Relaxed crystal structures

Ga2Te5 (C2/m), relaxed in rev-vdW-DF2:
{"group": "C2/m", "cell": {"a": 13.212, "b": 4.215, "c": 9.836, "beta": 125.62}, "sites": [["Ga", "4i", 0.379, 0, 0.5945], ["Te", "2a", 0, 0, 0], ["Te", "4i", 0.1818, 0, 0.6142], ["Te", "4i", 0.4027, 0, 0.1192]]}

Al2Se5 (C2/m), relaxed in rev-vdW-DF2:
{"group": "C2/m", "cell": {"a": 12.698, "b": 3.794, "c": 8.953, "beta": 126.32}, "sites": [["Al", "4i", 0.375, 0, 0.6062], ["Se", "2a", 0, 0, 0], ["Se", "4i", 0.1793, 0, 0.603], ["Se", "4i", 0.4118, 0, 0.1139]]}

Ga2S5 (C2/m), relaxed in rev-vdW-DF2:
{"group": "C2/m", "cell": {"a": 11.923, "b": 3.573, "c": 8.624, "beta": 125.5}, "sites": [["Ga", "4i", 0.3821, 0, 0.608], ["S", "2a", 0, 0, 0], ["S", "4i", 0.1784, 0, 0.6002], ["S", "4i", 0.4163, 0, 0.1058]]}

In2Se5 (C2/m), relaxed in rev-vdW-DF2:
{"group": "C2/m", "cell": {"a": 12.62, "b": 3.963, "c": 9.149, "beta": 123.54}, "sites": [["In", "4i", 0.3897, 0, 0.6124], ["Se", "2a", 0, 0, 0], ["Se", "4i", 0.1764, 0, 0.6158], ["Se", "4i", 0.3979, 0, 0.0895]]}

Al2Te5 (C2/m), relaxed in rev-vdW-DF2:
{"group": "C2/m", "cell": {"a": 13.579, "b": 4.191, "c": 9.826, "beta": 126.47}, "sites": [["Al", "4i", 0.3745, 0, 0.5981], ["Te", "2a", 0, 0, 0], ["Te", "4i", 0.1818, 0, 0.611], ["Te", "4i", 0.4058, 0, 0.1209]]}
